Relaxed structures from a DFT study of the etch step (*O)Si(OH)3 + H2O(g) → *OH + Si(OH)4(g) (H2O breaking the last Si-O back bond; once the site has reacted with 2 H2O) on amorphous SiO2 with 4.1 OH per nm²

They can include metastable forms, forms that only their symmetry keeps from distorting, and reference structures, such as a clean host or a free molecule. Many lattices were held, and may come from another functional. Learned potentials proposed many of the starting structures, and made any amorphous part.

A slab (14 H, 61 O and 29 Si atoms), relaxed in r2SCAN+rVV10 with the first 34 atoms held:
104
Lattice="12.0481 0 0 -0.1842 12.0409 0 0 0 22.5" pbc="T T F"
H 6.495 8.504 6
H 1.397 2.37 6.221
H 5.891 4.253 6.189
H 11.44 11.547 6.236
O 0.269 11.591 6.618
O 0.771 2.226 6.933
O 8.161 3.645 7.092
H 10.633 4.226 7.212
Si 6.606 3.958 7.436
Si 6.571 8.685 7.449
Si 0.771 0.764 7.654
O 7.192 10.182 7.744
H 2.94 4.14 7.884
Si 9.444 3.98 8.027
O 5.941 2.668 8.148
O 7.549 7.546 8.092
O 5.076 8.57 8.086
O 2.237 0.405 8.21
O 6.488 5.182 8.481
O 9.145 0.083 8.704
O 11.695 0.874 8.784
O 9.067 5.368 8.81
O 3.884 10.753 8.875
O 9.703 2.679 8.951
Si 7.654 6.183 8.968
Si 7.948 10.878 9.001
Si 3.326 0.06 9.347
Si 10.2 1.178 9.301
Si 4.285 9.267 9.312
O 8.806 9.659 9.647
O 2.968 8.441 9.835
O 6.863 11.426 10.101
O 5.329 9.28 10.562
O 2.308 11.819 10.685
Si 2.96 4.267 9.35
O 2.971 5.867 9.486
Si 5.351 2.514 9.645
O 4.48 1.15 9.659
O 4.333 3.71 10.004
O 1.732 3.574 10.181
O 7.349 6.43 10.544
O 6.613 2.636 10.647
Si 2.853 7.018 10.581
O 10.274 1.047 10.903
Si 9.249 9.505 11.205
O 1.437 6.794 11.338
O 10.787 9.901 11.429
O 4.153 7.031 11.568
Si 1.279 3.254 11.718
O 9.006 8.009 11.738
Si 7.139 11.524 11.713
O 11.714 3.1 11.752
O 9.036 3.146 11.895
Si 4.973 8.403 11.904
Si 10.382 2.216 12.029
Si 7.531 2.513 11.973
Si 7.687 7.103 11.969
Si 2.043 0.271 12.149
O 8.309 10.483 12.079
O 7.826 0.937 12.163
O 2.017 1.896 12.244
O 0.362 11.763 12.321
O 6.413 7.992 12.497
O 1.692 4.53 12.662
Si 11.612 10.421 12.713
O 5.909 11.245 12.737
Si 1.22 6.085 12.785
O 4.022 9.235 12.902
O 0.558 9.213 13.123
O 6.712 3.069 13.238
O 7.986 6.089 13.188
O 2.797 11.606 13.27
O 11.755 6.149 13.378
O 10.475 1.522 13.473
O 2.065 7.056 13.802
O 10.643 10.901 13.925
Si 3.439 10.294 13.98
Si 1.304 8.415 14.331
Si 5.988 11.471 14.37
Si 10.736 0.365 14.571
Si 8.237 6.525 14.749
O 6.212 0.974 14.773
Si 6.641 2.535 14.781
H 6.452 7.822 14.786
Si 11.303 6.572 14.906
O 9.765 7.008 14.92
O 2.379 9.474 14.914
O 4.641 10.779 14.939
H 7.432 9.802 15
O 7.304 10.77 15.019
O 7.355 7.861 15.119
O 0.081 0.792 15.29
O 0.171 7.864 15.352
O 8.107 2.711 15.469
H 8.629 11.734 15.503
O 9.514 0.372 15.642
H 8.658 1.914 15.624
O 5.525 3.376 15.585
H 8.23 4.461 15.727
O 7.801 5.341 15.746
H 5.84 4.232 15.901
O 11.446 5.33 15.93
H 0.23 4.86 16.017
H 0.324 0.338 16.1

A slab (14 H, 61 O and 29 Si atoms), relaxed in r2SCAN+rVV10 with the first 34 atoms held:
104
Lattice="12.0481 0 0 -0.1842 12.0409 0 0 0 22.5" pbc="T T F"
H 6.495 8.504 6
H 1.397 2.37 6.221
H 5.891 4.253 6.189
H 11.44 11.547 6.236
O 0.269 11.591 6.618
O 0.771 2.226 6.933
O 8.161 3.645 7.092
H 10.633 4.226 7.212
Si 6.606 3.958 7.436
Si 6.571 8.685 7.449
Si 0.771 0.764 7.654
O 7.192 10.182 7.744
H 2.94 4.14 7.884
Si 9.444 3.98 8.027
O 5.941 2.668 8.148
O 7.549 7.546 8.092
O 5.076 8.57 8.086
O 2.237 0.405 8.21
O 6.488 5.182 8.481
O 9.145 0.083 8.704
O 11.695 0.874 8.784
O 9.067 5.368 8.81
O 3.884 10.753 8.875
O 9.703 2.679 8.951
Si 7.654 6.183 8.968
Si 7.948 10.878 9.001
Si 3.326 0.06 9.347
Si 10.2 1.178 9.301
Si 4.285 9.267 9.312
O 8.806 9.659 9.647
O 2.968 8.441 9.835
O 6.863 11.426 10.101
O 5.329 9.28 10.562
O 2.308 11.819 10.685
Si 2.962 4.27 9.35
O 2.981 5.868 9.491
Si 5.351 2.513 9.644
O 4.48 1.15 9.66
O 4.332 3.707 10.007
O 1.733 3.578 10.184
O 7.356 6.428 10.546
Si 2.867 7.021 10.588
O 6.607 2.641 10.657
O 10.277 1.046 10.904
Si 9.255 9.501 11.201
O 1.45 6.787 11.342
O 10.798 9.893 11.405
O 4.166 7.034 11.574
Si 1.282 3.252 11.719
O 9.019 8.006 11.737
Si 7.139 11.512 11.713
O 11.718 3.097 11.757
O 9.041 3.14 11.904
Si 4.985 8.412 11.915
Si 10.389 2.209 12.032
Si 7.54 2.501 11.968
Si 7.686 7.115 11.97
Si 2.041 0.267 12.149
O 8.327 10.492 12.073
O 7.826 0.929 12.161
O 2.021 1.895 12.248
O 0.357 11.762 12.313
O 6.437 8.031 12.481
O 1.701 4.524 12.67
Si 11.624 10.405 12.69
O 5.905 11.238 12.729
Si 1.221 6.08 12.786
O 4.003 9.242 12.886
O 0.579 9.201 13.091
O 7.97 6.108 13.196
O 6.737 3.056 13.254
O 2.787 11.61 13.277
O 11.752 6.145 13.367
O 10.482 1.513 13.477
O 2.062 7.043 13.814
O 10.651 10.863 13.908
Si 3.435 10.291 13.978
Si 1.304 8.414 14.318
Si 5.999 11.42 14.37
Si 10.722 0.324 14.547
O 6.222 0.941 14.767
Si 6.648 2.491 14.777
Si 8.204 6.536 14.764
Si 11.302 6.569 14.897
O 9.756 6.953 14.915
O 2.367 9.477 14.911
O 4.627 10.784 14.936
O 7.237 10.588 14.985
H 4.786 3.677 15.138
H 7.318 8.644 15.086
H 8.046 11.099 15.224
O 0.059 0.726 15.302
O 7.228 7.697 15.284
O 0.153 7.879 15.33
O 9.439 0.234 15.543
O 8.071 2.547 15.566
O 5.601 3.438 15.589
H 8.99 1.095 15.707
H 8.395 3.46 15.703
O 7.93 5.225 15.698
O 11.506 5.341 15.932
H 0.338 0.175 16.038
H 7.011 5.08 15.962
H 0.341 5.1 16.219

A slab (14 H, 61 O and 29 Si atoms), relaxed in r2SCAN+rVV10 with the first 34 atoms held:
104
Lattice="12.0481 0 0 -0.1842 12.0409 0 0 0 22.5" pbc="T T F"
H 6.495 8.504 6
H 1.397 2.37 6.221
H 5.891 4.253 6.189
H 11.44 11.547 6.236
O 0.269 11.591 6.618
O 0.771 2.226 6.933
O 8.161 3.645 7.092
H 10.633 4.226 7.212
Si 6.606 3.958 7.436
Si 6.571 8.685 7.449
Si 0.771 0.764 7.654
O 7.192 10.182 7.744
H 2.94 4.14 7.884
Si 9.444 3.98 8.027
O 5.941 2.668 8.148
O 7.549 7.546 8.092
O 5.076 8.57 8.086
O 2.237 0.405 8.21
O 6.488 5.182 8.481
O 9.145 0.083 8.704
O 11.695 0.874 8.784
O 9.067 5.368 8.81
O 3.884 10.753 8.875
O 9.703 2.679 8.951
Si 7.654 6.183 8.968
Si 7.948 10.878 9.001
Si 3.326 0.06 9.347
Si 10.2 1.178 9.301
Si 4.285 9.267 9.312
O 8.806 9.659 9.647
O 2.968 8.441 9.835
O 6.863 11.426 10.101
O 5.329 9.28 10.562
O 2.308 11.819 10.685
Si 2.959 4.272 9.349
O 2.983 5.871 9.487
Si 5.348 2.513 9.644
O 4.48 1.149 9.659
O 4.327 3.705 10.004
O 1.725 3.593 10.183
O 7.349 6.423 10.547
Si 2.872 7.021 10.586
O 6.604 2.638 10.654
O 10.275 1.056 10.906
Si 9.255 9.497 11.201
O 1.455 6.791 11.345
O 10.796 9.892 11.422
O 4.17 7.034 11.571
Si 1.271 3.265 11.717
O 9.011 8 11.727
Si 7.142 11.508 11.712
O 11.703 3.121 11.752
O 9.019 3.146 11.907
Si 4.985 8.412 11.916
Si 10.375 2.229 12.026
Si 7.52 2.499 11.977
Si 7.678 7.109 11.971
Si 2.042 0.277 12.146
O 8.335 10.494 12.073
O 7.819 0.927 12.16
O 2.003 1.903 12.237
O 0.361 11.766 12.323
O 6.435 8.028 12.491
O 1.687 4.531 12.676
Si 11.617 10.418 12.705
O 5.917 11.205 12.729
Si 1.244 6.093 12.794
O 3.993 9.248 12.875
O 0.57 9.211 13.108
O 7.974 6.1 13.2
O 6.7 3.039 13.253
O 2.799 11.629 13.273
O 11.776 6.161 13.392
O 10.48 1.545 13.477
O 2.083 7.068 13.809
O 10.65 10.893 13.923
Si 3.445 10.308 13.967
Si 1.335 8.437 14.319
Si 6.021 11.374 14.37
Si 10.685 0.356 14.551
Si 8.299 6.564 14.735
O 9.765 7.286 14.738
O 6.272 0.884 14.767
Si 6.542 2.47 14.766
Si 11.256 6.719 14.841
O 2.379 9.509 14.912
O 4.637 10.766 14.936
O 7.234 10.507 14.992
H 7.217 8.5 15.183
H 8.041 11.019 15.221
O -0.011 0.777 15.355
O 5.315 3.318 15.39
O 7.202 7.545 15.368
O 0.2 7.909 15.354
O 9.37 0.27 15.504
O 7.928 2.616 15.614
H 8.906 1.124 15.663
H 8.205 3.559 15.671
O 8.444 5.222 15.668
O 11.189 5.502 15.936
H 11.905 4.863 15.986
H 0.294 0.188 16.05
H 9.332 5.187 16.068
H 5.192 3.296 16.341

A slab (14 H, 61 O and 29 Si atoms), relaxed in r2SCAN+rVV10 with the first 34 atoms held:
104
Lattice="12.0481 0 0 -0.1842 12.0409 0 0 0 25" pbc="T T F"
H 6.495 8.504 6
H 1.397 2.37 6.221
H 5.891 4.253 6.189
H 11.44 11.547 6.235
O 0.269 11.591 6.618
O 0.771 2.226 6.933
O 8.161 3.645 7.092
H 10.633 4.226 7.212
Si 6.606 3.958 7.436
Si 6.571 8.685 7.449
Si 0.771 0.764 7.654
O 7.192 10.182 7.744
H 2.94 4.14 7.884
Si 9.444 3.98 8.027
O 5.941 2.668 8.148
O 7.549 7.546 8.092
O 5.076 8.57 8.086
O 2.237 0.405 8.21
O 6.488 5.182 8.481
O 9.145 0.083 8.704
O 11.695 0.874 8.784
O 9.067 5.368 8.81
O 3.884 10.753 8.875
O 9.703 2.679 8.951
Si 7.654 6.183 8.968
Si 7.948 10.878 9.001
Si 3.326 0.06 9.347
Si 10.2 1.178 9.301
Si 4.285 9.267 9.312
O 8.806 9.659 9.647
O 2.968 8.441 9.835
O 6.863 11.426 10.101
O 5.329 9.28 10.562
O 2.308 11.819 10.685
Si 2.961 4.269 9.351
O 2.98 5.867 9.493
Si 5.351 2.513 9.645
O 4.48 1.15 9.66
O 4.332 3.707 10.006
O 1.733 3.576 10.183
O 7.355 6.429 10.545
Si 2.867 7.021 10.588
O 6.605 2.641 10.661
O 10.275 1.045 10.904
Si 9.255 9.501 11.201
O 1.449 6.788 11.342
O 10.798 9.894 11.406
O 4.166 7.035 11.574
Si 1.281 3.251 11.718
O 9.019 8.005 11.736
Si 7.138 11.511 11.713
O 11.717 3.096 11.758
O 9.04 3.138 11.906
Si 4.985 8.413 11.916
Si 10.387 2.208 12.034
Si 7.539 2.5 11.972
Si 7.685 7.115 11.97
Si 2.041 0.266 12.149
O 8.326 10.49 12.073
O 7.825 0.928 12.163
O 2.021 1.895 12.249
O 0.356 11.762 12.313
O 6.437 8.033 12.481
O 1.699 4.524 12.667
Si 11.624 10.404 12.691
O 5.903 11.237 12.728
Si 1.219 6.08 12.785
O 4.001 9.242 12.886
O 0.58 9.201 13.091
O 7.969 6.107 13.195
O 6.738 3.053 13.26
O 2.784 11.608 13.278
O 11.751 6.142 13.367
O 10.481 1.51 13.477
O 2.06 7.042 13.814
O 10.653 10.862 13.91
Si 3.432 10.289 13.98
Si 1.302 8.412 14.319
Si 5.998 11.416 14.369
Si 10.719 0.323 14.549
O 6.222 0.936 14.769
Si 6.646 2.486 14.783
Si 8.203 6.532 14.764
Si 11.302 6.565 14.898
O 9.755 6.945 14.92
O 2.365 9.475 14.913
O 4.625 10.781 14.937
O 7.236 10.582 14.98
H 4.787 3.68 15.138
H 7.316 8.64 15.088
H 8.045 11.094 15.219
O 0.049 0.73 15.312
O 7.227 7.692 15.287
O 0.149 7.878 15.329
O 9.431 0.227 15.539
O 8.066 2.542 15.577
O 5.596 3.431 15.594
H 8.983 1.088 15.71
H 8.39 3.455 15.713
O 7.926 5.219 15.695
O 11.51 5.339 15.934
H 7.008 5.078 15.963
H 0.317 0.194 16.063
H 0.347 5.087 16.204

A slab (16 H, 62 O and 29 Si atoms), relaxed in r2SCAN+rVV10 with the first 34 atoms held:
107
Lattice="12.0481 0 0 -0.1842 12.0409 0 0 0 25" pbc="T T F"
H 6.495 8.504 6
H 1.397 2.37 6.221
H 5.891 4.253 6.189
H 11.44 11.547 6.235
O 0.269 11.591 6.618
O 0.771 2.226 6.933
O 8.161 3.645 7.092
H 10.633 4.226 7.212
Si 6.606 3.958 7.436
Si 6.571 8.685 7.449
Si 0.771 0.764 7.654
O 7.192 10.182 7.744
H 2.94 4.14 7.884
Si 9.444 3.98 8.027
O 5.941 2.668 8.148
O 7.549 7.546 8.092
O 5.076 8.57 8.086
O 2.237 0.405 8.21
O 6.488 5.182 8.481
O 9.145 0.083 8.704
O 11.695 0.874 8.784
O 9.067 5.368 8.81
O 3.884 10.753 8.875
O 9.703 2.679 8.951
Si 7.654 6.183 8.968
Si 7.948 10.878 9.001
Si 3.326 0.06 9.347
Si 10.2 1.178 9.301
Si 4.285 9.267 9.312
O 8.806 9.659 9.647
O 2.968 8.441 9.835
O 6.863 11.426 10.101
O 5.329 9.28 10.562
O 2.308 11.819 10.685
Si 2.965 4.259 9.355
O 2.988 5.857 9.508
Si 5.357 2.507 9.64
O 4.478 1.15 9.658
O 4.334 3.699 10.022
O 1.733 3.558 10.184
O 7.363 6.457 10.54
O 6.659 2.648 10.573
Si 2.866 7.022 10.59
O 10.267 1.01 10.901
Si 9.277 9.543 11.198
O 1.453 6.783 11.347
O 10.839 9.872 11.383
O 4.168 7.035 11.587
Si 1.278 3.238 11.718
Si 7.159 11.569 11.717
O 11.731 3.029 11.789
O 8.999 8.066 11.764
Si 7.555 2.592 11.919
O 9.09 3.137 11.854
Si 4.996 8.424 11.924
Si 10.382 2.16 12.042
Si 7.699 7.128 11.971
O 8.42 10.619 12.044
Si 2.044 0.25 12.152
O 7.726 1.014 12.188
O 2.039 1.89 12.271
O 0.354 11.772 12.311
O 6.432 8.01 12.505
O 1.695 4.514 12.66
Si 11.646 10.393 12.679
Si 1.23 6.076 12.793
O 5.991 11.171 12.773
O 4.019 9.253 12.898
H 4.675 5.43 13.007
O 6.828 3.428 13.062
O 8.01 6.074 13.14
O 0.624 9.208 13.081
H 3.605 2.317 13.264
O 2.776 11.598 13.286
O 4.56 2.24 13.379
O 11.76 6.134 13.371
O 10.409 1.453 13.487
O 4.747 4.938 13.834
O 2.073 7.04 13.812
Si 5.45 3.488 13.909
O 10.667 10.819 13.894
Si 3.452 10.302 13.995
Si 1.328 8.415 14.319
Si 6.123 11.218 14.419
Si 10.633 0.26 14.563
Si 8.254 6.346 14.734
Si 11.271 6.607 14.872
O 9.732 7.028 14.864
O 2.393 9.471 14.924
O 7.202 10.105 14.916
O 4.647 10.812 14.944
O 6.817 0.589 15.028
H 6.288 1.392 15.214
H 7.106 8.238 15.175
H 8.061 10.466 15.199
O 0.157 7.883 15.315
H 8.513 0.54 15.395
O 11.976 0.69 15.377
O 7.143 7.291 15.396
O 9.365 0.082 15.547
O 5.834 3.146 15.462
O 8.214 4.906 15.505
H 6.575 3.687 15.786
H 9.05 4.631 15.899
O 11.361 5.367 15.924
H 0.154 4.94 16.1
H 0.142 0.19 16.168

A slab (16 H, 62 O and 29 Si atoms), relaxed in r2SCAN+rVV10 with the first 34 atoms held:
107
Lattice="12.0481 0 0 -0.1842 12.0409 0 0 0 25" pbc="T T F"
H 6.495 8.504 6
H 1.397 2.37 6.221
H 5.891 4.253 6.189
H 11.44 11.547 6.235
O 0.269 11.591 6.618
O 0.771 2.226 6.933
O 8.161 3.645 7.092
H 10.633 4.226 7.212
Si 6.606 3.958 7.436
Si 6.571 8.685 7.449
Si 0.771 0.764 7.654
O 7.192 10.182 7.744
H 2.94 4.14 7.884
Si 9.444 3.98 8.027
O 5.941 2.668 8.148
O 7.549 7.546 8.092
O 5.076 8.57 8.086
O 2.237 0.405 8.21
O 6.488 5.182 8.481
O 9.145 0.083 8.704
O 11.695 0.874 8.784
O 9.067 5.368 8.81
O 3.884 10.753 8.875
O 9.703 2.679 8.951
Si 7.654 6.183 8.968
Si 7.948 10.878 9.001
Si 3.326 0.06 9.347
Si 10.2 1.178 9.301
Si 4.285 9.267 9.312
O 8.806 9.659 9.647
O 2.968 8.441 9.835
O 6.863 11.426 10.101
O 5.329 9.28 10.562
O 2.308 11.819 10.685
Si 2.967 4.264 9.353
O 2.983 5.863 9.489
Si 5.352 2.509 9.636
O 4.479 1.149 9.661
O 4.34 3.705 10.01
O 1.744 3.564 10.187
O 7.377 6.451 10.548
O 6.65 2.624 10.583
Si 2.869 7.018 10.584
O 10.262 1.01 10.902
Si 9.269 9.548 11.203
O 1.456 6.78 11.342
O 10.829 9.887 11.379
O 4.173 7.03 11.564
Si 1.312 3.23 11.729
Si 7.144 11.568 11.718
O 11.755 3.025 11.781
O 8.993 8.072 11.792
Si 7.558 2.586 11.919
O 9.098 3.13 11.854
Si 4.98 8.411 11.914
Si 10.408 2.163 12.038
Si 7.683 7.143 11.973
O 8.405 10.62 12.047
Si 2.065 0.263 12.158
O 7.694 1.015 12.222
O 2.074 1.888 12.258
O 0.374 11.772 12.323
O 6.425 8.027 12.501
O 1.709 4.514 12.666
Si 11.652 10.397 12.669
Si 1.226 6.066 12.783
O 5.957 11.167 12.753
O 3.99 9.23 12.882
O 6.816 3.472 13.059
O 0.618 9.198 13.054
H 7.238 4.346 13.177
O 7.961 6.073 13.166
O 2.808 11.599 13.286
O 11.75 6.123 13.35
O 10.433 1.46 13.483
O 2.053 7.03 13.82
O 10.673 10.822 13.89
Si 3.437 10.273 13.987
Si 1.298 8.408 14.305
Si 6.059 11.302 14.395
Si 10.707 0.27 14.55
H 5.749 3.372 14.552
O 6.389 0.806 14.823
Si 8.204 6.413 14.777
Si 11.321 6.529 14.891
O 9.752 6.818 14.947
O 2.36 9.466 14.915
O 4.644 10.733 14.947
O 7.259 10.39 14.988
H 7.308 8.506 15.145
H 8.072 10.89 15.233
O 0.033 0.708 15.307
O 7.223 7.552 15.323
O 0.113 7.889 15.288
O 5.67 3.26 15.518
O 9.445 0.101 15.556
O 7.91 5.024 15.572
H 6.983 4.775 15.726
H 9.027 0.933 15.886
O 11.614 5.326 15.931
Si 6.472 1.924 15.998
H 0.25 0.234 16.113
H 8.334 3.173 16.064
H 0.471 5.102 16.159
O 8.052 2.264 16.261
H 5.047 0.935 17.414
O 5.906 1.363 17.405

A slab (16 H, 62 O and 29 Si atoms), relaxed in r2SCAN+rVV10 with the first 34 atoms held:
107
Lattice="12.0481 0 0 -0.1842 12.0409 0 0 0 25" pbc="T T F"
H 6.495 8.504 6
H 1.397 2.37 6.221
H 5.891 4.253 6.189
H 11.44 11.547 6.235
O 0.269 11.591 6.618
O 0.771 2.226 6.933
O 8.161 3.645 7.092
H 10.633 4.226 7.212
Si 6.606 3.958 7.436
Si 6.571 8.685 7.449
Si 0.771 0.764 7.654
O 7.192 10.182 7.744
H 2.94 4.14 7.884
Si 9.444 3.98 8.027
O 5.941 2.668 8.148
O 7.549 7.546 8.092
O 5.076 8.57 8.086
O 2.237 0.405 8.21
O 6.488 5.182 8.481
O 9.145 0.083 8.704
O 11.695 0.874 8.784
O 9.067 5.368 8.81
O 3.884 10.753 8.875
O 9.703 2.679 8.951
Si 7.654 6.183 8.968
Si 7.948 10.878 9.001
Si 3.326 0.06 9.347
Si 10.2 1.178 9.301
Si 4.285 9.267 9.312
O 8.806 9.659 9.647
O 2.968 8.441 9.835
O 6.863 11.426 10.101
O 5.329 9.28 10.562
O 2.308 11.819 10.685
Si 2.95 4.261 9.355
O 2.96 5.86 9.494
Si 5.35 2.515 9.636
O 4.481 1.149 9.663
O 4.319 3.697 10.016
O 1.721 3.566 10.195
O 7.364 6.47 10.526
O 6.65 2.662 10.574
Si 2.865 7.019 10.586
O 10.242 1.022 10.904
Si 9.287 9.556 11.197
O 1.454 6.788 11.356
O 10.845 9.886 11.396
O 4.168 7.027 11.56
Si 1.275 3.236 11.731
Si 7.155 11.56 11.719
O 11.723 3.022 11.796
O 8.99 8.087 11.78
Si 7.503 2.594 11.947
O 9.047 3.126 11.903
Si 4.996 8.394 11.913
Si 7.708 7.118 11.955
O 8.447 10.648 12.042
Si 10.363 2.165 12.054
Si 2.069 0.26 12.162
O 7.641 1.012 12.217
O 2.073 1.902 12.273
O 0.375 11.784 12.322
O 6.426 7.955 12.513
O 1.676 4.515 12.68
Si 11.645 10.42 12.693
Si 1.231 6.083 12.8
O 6.028 11.069 12.781
O 4.027 9.22 12.903
O 6.7 3.405 13.063
O 8.088 6.007 13.053
O 0.613 9.224 13.094
O 2.822 11.592 13.275
O 11.752 6.157 13.373
O 10.404 1.458 13.493
H 3.663 2.447 13.536
O 2.059 7.048 13.832
O 10.666 10.863 13.91
O 4.482 2.243 14
Si 3.476 10.287 13.99
Si 5.623 3.35 14.28
Si 1.324 8.433 14.324
Si 6.203 10.974 14.419
O 4.985 4.809 14.527
Si 10.773 0.324 14.597
Si 8.356 6.145 14.647
H 5.536 5.553 14.815
O 7.114 9.676 14.834
H 8.069 9.816 14.836
Si 11.267 6.639 14.868
O 9.707 7.036 14.856
O 2.397 9.481 14.924
O 4.693 10.735 14.949
O 7.11 0.198 15.104
O 0.19 0.742 15.176
H 6.904 7.768 15.181
H 6.73 1.099 15.259
O 8.555 4.665 15.303
O 0.141 7.913 15.322
O 7.07 6.824 15.363
H 8.75 0.254 15.595
O 6.434 2.729 15.57
H 7.261 3.215 15.732
H 9.423 4.522 15.707
O 9.709 0.287 15.796
O 11.349 5.396 15.922
H 0.452 0.365 16.019
H 0.142 4.968 16.098

A slab (18 H, 63 O and 29 Si atoms), relaxed in r2SCAN+rVV10 with the first 34 atoms held:
110
Lattice="12.0481 0 0 -0.1842 12.0409 0 0 0 25" pbc="T T F"
H 6.495 8.504 6
H 1.397 2.37 6.221
H 5.891 4.253 6.189
H 11.44 11.547 6.235
O 0.269 11.591 6.618
O 0.771 2.226 6.933
O 8.161 3.645 7.092
H 10.633 4.226 7.212
Si 6.606 3.958 7.436
Si 6.571 8.685 7.449
Si 0.771 0.764 7.654
O 7.192 10.182 7.744
H 2.94 4.14 7.884
Si 9.444 3.98 8.027
O 5.941 2.668 8.148
O 7.549 7.546 8.092
O 5.076 8.57 8.086
O 2.237 0.405 8.21
O 6.488 5.182 8.481
O 9.145 0.083 8.704
O 11.695 0.874 8.784
O 9.067 5.368 8.81
O 3.884 10.753 8.875
O 9.703 2.679 8.951
Si 7.654 6.183 8.968
Si 7.948 10.878 9.001
Si 3.326 0.06 9.347
Si 10.2 1.178 9.301
Si 4.285 9.267 9.312
O 8.806 9.659 9.647
O 2.968 8.441 9.835
O 6.863 11.426 10.101
O 5.329 9.28 10.562
O 2.308 11.819 10.685
Si 2.939 4.282 9.353
O 2.982 5.88 9.484
Si 5.35 2.51 9.631
O 4.481 1.148 9.668
O 4.334 3.716 9.94
O 1.731 3.626 10.242
O 7.363 6.46 10.533
O 6.605 2.695 10.626
Si 2.862 7.022 10.591
O 10.194 0.987 10.9
Si 9.294 9.556 11.193
O 1.448 6.781 11.345
O 10.855 9.876 11.384
O 4.165 7.047 11.569
O 11.696 2.958 11.72
Si 7.155 11.54 11.723
Si 1.24 3.252 11.757
H 4.696 4.558 11.815
O 8.988 8.089 11.775
O 9.025 3.099 11.909
Si 4.994 8.414 11.918
Si 10.342 2.133 12.043
Si 7.481 2.58 11.986
Si 7.708 7.123 11.958
O 8.467 10.655 12.039
Si 2.06 0.286 12.155
O 7.59 0.995 12.234
O 2.056 1.921 12.276
O 0.363 11.806 12.288
O 4.014 4.346 12.462
O 6.419 7.952 12.51
Si 11.66 10.432 12.669
O 1.395 4.53 12.767
Si 1.115 6.124 12.788
O 6.05 11 12.786
O 4.015 9.232 12.903
O 8.079 6.024 13.072
O 0.655 9.255 13.055
O 6.721 3.369 13.151
H 4.176 4.943 13.209
O 11.631 6.35 13.308
O 2.809 11.61 13.273
O 10.391 1.441 13.49
H 3.912 2.414 13.615
O 1.986 7.039 13.844
O 10.699 10.86 13.906
Si 3.468 10.308 13.988
O 4.575 2.162 14.271
Si 1.309 8.464 14.315
Si 6.218 10.888 14.425
Si 5.767 3.237 14.468
Si 10.825 0.324 14.588
Si 8.35 6.147 14.667
Si 11.209 6.754 14.84
O 7.045 9.532 14.839
O 5.203 4.695 14.899
O 9.642 7.119 14.902
O 2.397 9.491 14.923
H 8.001 9.645 14.915
O 4.692 10.743 14.944
O 7.22 0.045 15.116
O 0.257 0.774 15.099
H 5.782 5.42 15.198
H 6.821 7.68 15.228
H 6.902 0.969 15.293
O 8.63 4.671 15.296
O 0.093 8.012 15.309
O 7.043 6.748 15.419
H 8.862 0.149 15.648
O 6.685 2.549 15.647
H 9.521 4.568 15.665
O 9.813 0.29 15.834
H 7.51 3.041 15.786
O 11.353 5.465 15.836
H 0.583 0.406 15.923
H 0.152 5.02 15.927

A slab (18 H, 63 O and 29 Si atoms), relaxed in r2SCAN+rVV10 with the first 34 atoms held:
110
Lattice="12.0481 0 0 -0.1842 12.0409 0 0 0 25" pbc="T T F"
H 6.495 8.504 6
H 1.397 2.37 6.221
H 5.891 4.253 6.189
H 11.44 11.547 6.235
O 0.269 11.591 6.618
O 0.771 2.226 6.933
O 8.161 3.645 7.092
H 10.633 4.226 7.212
Si 6.606 3.958 7.436
Si 6.571 8.685 7.449
Si 0.771 0.764 7.654
O 7.192 10.182 7.744
H 2.94 4.14 7.884
Si 9.444 3.98 8.027
O 5.941 2.668 8.148
O 7.549 7.546 8.092
O 5.076 8.57 8.086
O 2.237 0.405 8.21
O 6.488 5.182 8.481
O 9.145 0.083 8.704
O 11.695 0.874 8.784
O 9.067 5.368 8.81
O 3.884 10.753 8.875
O 9.703 2.679 8.951
Si 7.654 6.183 8.968
Si 7.948 10.878 9.001
Si 3.326 0.06 9.347
Si 10.2 1.178 9.301
Si 4.285 9.267 9.312
O 8.806 9.659 9.647
O 2.968 8.441 9.835
O 6.863 11.426 10.101
O 5.329 9.28 10.562
O 2.308 11.819 10.685
Si 2.94 4.282 9.353
O 2.984 5.88 9.485
Si 5.351 2.51 9.632
O 4.482 1.148 9.669
O 4.335 3.715 9.94
O 1.733 3.626 10.242
O 7.364 6.46 10.533
O 6.607 2.695 10.626
Si 2.862 7.022 10.592
O 10.196 0.985 10.9
Si 9.295 9.557 11.192
O 1.448 6.781 11.345
O 10.856 9.876 11.379
O 4.165 7.048 11.57
O 11.698 2.957 11.719
Si 7.155 11.541 11.723
Si 1.242 3.253 11.758
H 4.693 4.556 11.81
O 8.989 8.089 11.776
O 9.03 3.097 11.91
Si 4.994 8.415 11.919
Si 10.346 2.13 12.045
Si 7.485 2.58 11.984
Si 7.708 7.125 11.958
O 8.465 10.653 12.039
Si 2.06 0.287 12.156
O 7.593 0.995 12.233
O 2.057 1.921 12.277
O 0.364 11.806 12.293
O 4.015 4.344 12.461
O 6.419 7.954 12.511
Si 11.66 10.431 12.666
O 1.395 4.531 12.767
Si 1.115 6.125 12.789
O 6.048 11.004 12.785
O 4.015 9.233 12.904
O 6.729 3.374 13.149
O 8.077 6.026 13.074
O 0.657 9.256 13.052
H 4.185 4.938 13.209
O 11.631 6.352 13.308
O 2.812 11.612 13.272
O 10.4 1.438 13.492
H 3.924 2.407 13.617
O 1.986 7.041 13.844
O 10.689 10.852 13.896
Si 3.467 10.31 13.988
O 4.593 2.162 14.271
Si 1.309 8.467 14.314
Si 6.213 10.895 14.425
Si 5.775 3.245 14.466
Si 10.812 0.31 14.589
Si 8.351 6.152 14.669
Si 11.21 6.759 14.84
O 7.046 9.544 14.842
O 5.205 4.704 14.887
O 9.643 7.125 14.9
O 2.397 9.492 14.923
H 8.002 9.656 14.906
O 4.689 10.746 14.946
O 7.208 0.058 15.113
O 0.24 0.735 15.134
H 5.78 5.428 15.195
H 6.822 7.684 15.234
H 6.893 0.982 15.294
O 8.635 4.677 15.298
O 0.093 8.018 15.308
O 7.045 6.752 15.424
H 8.834 0.147 15.633
O 6.693 2.567 15.651
H 9.529 4.573 15.661
O 9.787 0.274 15.823
H 7.519 3.059 15.787
O 11.354 5.472 15.838
H 0.503 0.379 15.986
H 0.159 5.046 15.956
